Relaxed structures from a DFT study of perovskite SrTiO3 with 1 Hf for Ti in 4 formula units; (001) film clamped to the lattice of SrVO3

They can include metastable forms, forms that only their symmetry keeps from distorting, and reference structures, such as a clean host or a free molecule. Many lattices were held, and may come from another functional. Learned potentials proposed many of the starting structures, and made any amorphous part.

A crystal, started in the perovskite structure (HfSr4Ti3O12), relaxed in PBEsol while clamped as a (001) film:
{"group": "P4", "cell": {"a": 5.389, "c": 8.162}, "sites": [["Hf", "1a", 0, 0, 0.7413], ["O", "1a", 0, 0, 0.0014], ["O", "1a", 0, 0, 0.4881], ["O", "1b", 0.5, 0.5, 0.0027], ["O", "1b", 0.5, 0.5, 0.496], ["O", "4d", 0.1979, 0.6807, 0.7465], ["O", "4d", 0.218, 0.2819, 0.246], ["Sr", "2c", 0, 0.5, 0.4814], ["Sr", "2c", 0, 0.5, 0.9975], ["Ti", "1a", 0, 0, 0.2411], ["Ti", "1b", 0.5, 0.5, 0.2281], ["Ti", "1b", 0.5, 0.5, 0.7243]]}

A crystal, started in the perovskite structure (HfSr4Ti3O12), relaxed in r2SCAN+rVV10 while clamped as a (001) film:
{"group": "P4", "cell": {"a": 5.4, "c": 8.161}, "sites": [["Hf", "1a", 0, 0, 0.7416], ["O", "1a", 0, 0, 0.0012], ["O", "1a", 0, 0, 0.488], ["O", "1b", 0.5, 0.5, 0.0027], ["O", "1b", 0.5, 0.5, 0.4961], ["O", "4d", 0.1999, 0.6831, 0.7462], ["O", "4d", 0.2222, 0.2778, 0.2458], ["Sr", "2c", 0, 0.5, 0.4814], ["Sr", "2c", 0, 0.5, 0.9978], ["Ti", "1a", 0, 0, 0.2414], ["Ti", "1b", 0.5, 0.5, 0.2287], ["Ti", "1b", 0.5, 0.5, 0.7252]]}

A crystal, started in the perovskite structure (HfSr4Ti3O12), relaxed in LDA while clamped as a (001) film:
{"group": "P4", "cell": {"a": 5.34, "c": 8.078}, "sites": [["Hf", "1a", 0, 0, 0.7418], ["O", "1a", 0, 0, 0.0013], ["O", "1a", 0, 0, 0.4875], ["O", "1b", 0.5, 0.5, 0.001], ["O", "1b", 0.5, 0.5, 0.4948], ["O", "4d", 0.1955, 0.6781, 0.7461], ["O", "4d", 0.2163, 0.2838, 0.2456], ["Sr", "2c", 0, 0.5, 0.4819], ["Sr", "2c", 0, 0.5, 0.9984], ["Ti", "1a", 0, 0, 0.2417], ["Ti", "1b", 0.5, 0.5, 0.2293], ["Ti", "1b", 0.5, 0.5, 0.726]]}
